Relaxed structures: Fm-3m Al(111) on F-43m ScNiSb(110)

15 cells of Al(111) on 4 of ScNiSb(110), with [10-1] along [1-10]; the film is strained by +1.7% and −0.4% in the plane and −0.3% along its normal. The learned potential PET-MAD placed the film on the substrate, for up to three pairs of terminations. DFT then relaxed up to 6 Å on each side of the interface, with the rest of the substrate held and the rest of the film rigid, and the same atoms of each slab alone.

The interface (Al90Ni44Sb44Sc44), relaxed in r2SCAN+rVV10:
222
Lattice="-8.5783 0 0 -4.2891 -12.1315 0 0 0 50.4" pbc="T T F"
Sb -8.578 -9.117 7.468
Sb -4.289 -9.117 7.468
Sb -8.578 -3.051 7.468
Sb -4.289 -3.051 7.468
Sc -8.578 -6.101 7.67
Sc -4.288 -6.101 7.67
Sc -8.578 -0.035 7.67
Sc -4.289 -0.035 7.67
Ni -10.723 -7.677 7.77
Ni -6.434 -7.677 7.77
Ni -6.434 -1.611 7.77
Ni -2.145 -1.611 7.77
Sb -10.723 -12.122 9.75
Sb -6.434 -12.122 9.75
Sc -10.721 -9.104 9.72
Sc -6.431 -9.104 9.72
Sb -6.434 -6.056 9.75
Sb -2.145 -6.056 9.75
Sc -6.431 -3.038 9.72
Sc -2.142 -3.038 9.72
Ni -8.578 -10.623 9.765
Ni -4.289 -10.623 9.765
Ni -8.578 -4.558 9.765
Ni -4.289 -4.558 9.765
Sb -8.579 -9.098 11.883
Sb -4.29 -9.098 11.883
Ni -10.724 -7.585 11.885
Ni -6.434 -7.585 11.885
Sc -8.576 -6.065 11.885
Sc -4.287 -6.065 11.885
Sb -8.579 -3.032 11.883
Sb -4.29 -3.032 11.883
Ni -6.434 -1.519 11.885
Ni -2.145 -1.519 11.885
Sc -8.577 0.001 11.885
Sc -4.287 0.001 11.885
Ni -8.578 -10.615 14.011
Ni -4.289 -10.615 14.011
Sc -10.723 -9.099 14.011
Sc -6.434 -9.099 14.011
Sb -6.434 -6.066 14.011
Sb -2.145 -6.066 14.011
Ni -8.578 -4.549 14.011
Ni -4.289 -4.549 14.011
Sc -6.434 -3.033 14.011
Sc -2.145 -3.033 14.011
Sb -6.434 0 14.011
Sb -2.145 0 14.011
Sb -8.578 -9.099 16.155
Sb -4.289 -9.099 16.155
Ni -10.723 -7.582 16.155
Ni -6.434 -7.582 16.155
Sc -8.578 -6.066 16.155
Sc -4.289 -6.066 16.155
Sb -8.578 -3.033 16.155
Sb -4.289 -3.033 16.155
Ni -6.434 -1.516 16.155
Ni -2.145 -1.516 16.155
Sc -4.289 0 16.155
Sc 0 0 16.155
Ni -8.578 -10.615 18.3
Ni -4.289 -10.615 18.3
Sc -10.723 -9.099 18.3
Sc -6.434 -9.099 18.3
Sb -6.434 -6.066 18.3
Sb -2.145 -6.066 18.3
Ni -8.578 -4.549 18.3
Ni -4.289 -4.549 18.3
Sc -6.434 -3.033 18.3
Sc -2.145 -3.033 18.3
Sb -6.434 0 18.3
Sb -2.145 0 18.3
Sb -8.578 -9.099 20.445
Sb -4.289 -9.099 20.445
Ni -10.723 -7.582 20.445
Ni -6.434 -7.582 20.445
Sc -8.578 -6.066 20.445
Sc -4.289 -6.066 20.445
Sb -8.578 -3.033 20.445
Sb -4.289 -3.033 20.445
Ni -6.434 -1.516 20.445
Ni -2.145 -1.516 20.445
Sc -4.289 0 20.445
Sc 0 0 20.445
Ni -8.578 -10.615 22.589
Ni -4.289 -10.615 22.589
Sc -10.723 -9.099 22.589
Sc -6.434 -9.099 22.589
Sb -6.434 -6.066 22.589
Sb -2.145 -6.066 22.589
Ni -8.578 -4.549 22.589
Ni -4.289 -4.549 22.589
Sc -6.434 -3.033 22.589
Sc -2.145 -3.033 22.589
Sb -6.434 0 22.589
Sb -2.145 0 22.589
Sb -8.607 -9.102 24.723
Sb -4.26 -9.102 24.723
Ni -10.723 -7.583 24.722
Ni -6.434 -7.586 24.712
Sc -8.566 -6.072 24.724
Sc -4.302 -6.071 24.724
Sb -8.591 -3.038 24.742
Sb -4.279 -3.038 24.743
Ni -2.145 -1.538 24.704
Sc -8.543 -0.016 24.72
Sc -4.324 -0.016 24.718
Ni -6.434 -1.526 24.759
Sb -6.436 -12.079 26.73
Ni -8.608 -10.643 26.825
Ni -4.259 -10.645 26.827
Sc -6.432 -9.091 26.783
Sb -2.147 -6.007 26.808
Ni -8.567 -4.559 26.845
Ni -4.305 -4.556 26.849
Sb -6.436 -6.054 26.885
Sc -6.438 -3.001 26.876
Sc -10.725 -9.055 26.954
Sc -2.146 -2.952 26.988
Sb -6.434 -0.006 27.013
Sb -8.476 -9.219 28.942
Sb -4.386 -9.217 28.947
Ni -6.436 -7.624 28.889
Sc -8.706 -6.253 29.002
Sc -4.164 -6.254 29.001
Sb -8.476 -3.157 28.995
Sb -4.401 -3.16 29
Sc -3.991 -0.144 28.986
Sc -0.3 -0.146 28.986
Ni -6.432 -1.464 29.444
Ni -10.717 -8.213 29.762
Ni -2.151 -2.303 29.84
Al -6.436 -7.61 31.313
Al -2.138 -5.318 31.295
Al -10.714 -10.073 31.435
Al -2.145 -0.456 31.407
Al -7.852 -10.251 31.473
Al -5.006 -10.249 31.477
Al -6.431 -2.849 31.476
Al -9.281 -7.678 31.598
Al -3.585 -7.679 31.596
Al -7.869 -5.225 31.585
Al -4.994 -5.229 31.592
Al -7.766 -0.436 31.553
Al -5.101 -0.439 31.556
Al -9.329 -2.853 31.681
Al -3.544 -2.854 31.684
Al -6.429 -9.328 33.745
Al -7.848 -11.759 33.823
Al -5.013 -11.761 33.823
Al -10.719 -11.744 33.812
Al -9.28 -9.35 33.779
Al -3.579 -9.347 33.777
Al -10.72 -6.869 33.803
Al -7.821 -6.903 33.806
Al -5.029 -6.901 33.809
Al -9.3 -4.492 33.823
Al -6.428 -4.474 33.849
Al -3.559 -4.491 33.828
Al -7.85 -2.032 33.816
Al -5.013 -2.031 33.811
Al -2.146 -2.014 33.88
Al -12.143 -10.956 36.1
Al -9.284 -10.956 36.1
Al -6.424 -10.956 36.1
Al -10.713 -8.53 36.1
Al -7.854 -8.53 36.1
Al -4.995 -8.53 36.1
Al -9.284 -6.104 36.1
Al -6.424 -6.104 36.1
Al -3.565 -6.104 36.1
Al -7.854 -3.677 36.1
Al -4.995 -3.677 36.1
Al -2.135 -3.677 36.1
Al -6.424 -1.251 36.1
Al -3.565 -1.251 36.1
Al -0.705 -1.251 36.1
Al -10.713 -10.147 38.39
Al -7.854 -10.147 38.39
Al -4.995 -10.147 38.39
Al -9.284 -7.721 38.39
Al -6.424 -7.721 38.39
Al -3.565 -7.721 38.39
Al -7.854 -5.295 38.39
Al -4.995 -5.295 38.39
Al -2.135 -5.295 38.39
Al -9.284 -2.869 38.39
Al -6.424 -2.869 38.39
Al -3.565 -2.869 38.39
Al -7.854 -0.442 38.39
Al -4.995 -0.442 38.39
Al -2.135 -0.442 38.39
Al -10.711 -11.778 40.676
Al -7.851 -11.778 40.676
Al -4.992 -11.778 40.676
Al -9.281 -9.351 40.676
Al -6.422 -9.351 40.676
Al -3.562 -9.351 40.676
Al -10.711 -6.925 40.676
Al -7.851 -6.925 40.676
Al -4.992 -6.925 40.676
Al -9.281 -4.499 40.676
Al -6.422 -4.499 40.676
Al -3.562 -4.499 40.676
Al -7.851 -2.073 40.676
Al -4.992 -2.073 40.676
Al -2.133 -2.073 40.676
Al -12.143 -10.974 42.986
Al -9.283 -10.974 42.986
Al -6.424 -10.974 42.986
Al -10.713 -8.548 42.986
Al -7.853 -8.548 42.986
Al -4.994 -8.548 42.986
Al -9.283 -6.122 42.986
Al -6.424 -6.122 42.986
Al -3.564 -6.122 42.986
Al -7.853 -3.696 42.986
Al -4.994 -3.696 42.986
Al -2.135 -3.696 42.986
Al -6.424 -1.269 42.986
Al -3.564 -1.269 42.986
Al -0.705 -1.269 42.986

The strained slab of Fm-3m Al(111) alone (Al90), relaxed in r2SCAN+rVV10:
90
Lattice="-8.5783 0 0 -4.2891 -12.1315 0 0 0 25.6" pbc="T T F"
Al -10.724 -10.123 7.06
Al -7.865 -10.123 7.06
Al -5.006 -10.123 7.06
Al -9.295 -7.697 7.06
Al -6.435 -7.697 7.06
Al -3.576 -7.697 7.06
Al -7.865 -5.271 7.06
Al -5.006 -5.271 7.06
Al -2.146 -5.271 7.06
Al -9.295 -2.844 7.06
Al -6.435 -2.844 7.06
Al -3.576 -2.844 7.06
Al -7.865 -0.418 7.06
Al -5.006 -0.418 7.06
Al -2.146 -0.418 7.06
Al -10.721 -11.743 9.369
Al -7.861 -11.743 9.369
Al -5.002 -11.743 9.369
Al -9.291 -9.317 9.369
Al -6.431 -9.317 9.369
Al -3.572 -9.317 9.369
Al -10.721 -6.89 9.369
Al -7.861 -6.89 9.369
Al -5.002 -6.89 9.369
Al -9.291 -4.464 9.369
Al -6.431 -4.464 9.369
Al -3.572 -4.464 9.369
Al -7.861 -2.038 9.369
Al -5.002 -2.038 9.369
Al -2.142 -2.038 9.369
Al -12.152 -10.943 11.654
Al -9.292 -10.943 11.654
Al -6.433 -10.943 11.654
Al -10.722 -8.517 11.654
Al -7.862 -8.517 11.654
Al -5.003 -8.517 11.654
Al -9.292 -6.091 11.654
Al -6.433 -6.091 11.654
Al -3.573 -6.091 11.654
Al -7.862 -3.665 11.654
Al -5.003 -3.665 11.654
Al -2.144 -3.665 11.654
Al -6.433 -1.238 11.654
Al -3.573 -1.238 11.654
Al -0.714 -1.238 11.654
Al -10.722 -10.135 13.944
Al -7.862 -10.135 13.944
Al -5.003 -10.135 13.944
Al -9.292 -7.708 13.944
Al -6.433 -7.708 13.944
Al -3.573 -7.708 13.944
Al -7.862 -5.282 13.944
Al -5.003 -5.282 13.944
Al -2.144 -5.282 13.944
Al -9.292 -2.856 13.944
Al -6.433 -2.856 13.944
Al -3.573 -2.856 13.944
Al -7.862 -0.429 13.944
Al -5.003 -0.429 13.944
Al -2.144 -0.429 13.944
Al -10.719 -11.765 16.23
Al -7.86 -11.765 16.23
Al -5 -11.765 16.23
Al -9.29 -9.339 16.23
Al -6.43 -9.339 16.23
Al -3.571 -9.339 16.23
Al -10.719 -6.912 16.23
Al -7.86 -6.912 16.23
Al -5.001 -6.912 16.23
Al -9.29 -4.486 16.23
Al -6.43 -4.486 16.23
Al -3.571 -4.486 16.23
Al -7.86 -2.06 16.23
Al -5 -2.06 16.23
Al -2.141 -2.06 16.23
Al -12.151 -10.962 18.54
Al -9.292 -10.962 18.54
Al -6.432 -10.962 18.54
Al -10.721 -8.535 18.54
Al -7.862 -8.535 18.54
Al -5.002 -8.535 18.54
Al -9.292 -6.109 18.54
Al -6.432 -6.109 18.54
Al -3.573 -6.109 18.54
Al -7.862 -3.683 18.54
Al -5.002 -3.683 18.54
Al -2.143 -3.683 18.54
Al -6.432 -1.256 18.54
Al -3.573 -1.256 18.54
Al -0.713 -1.256 18.54
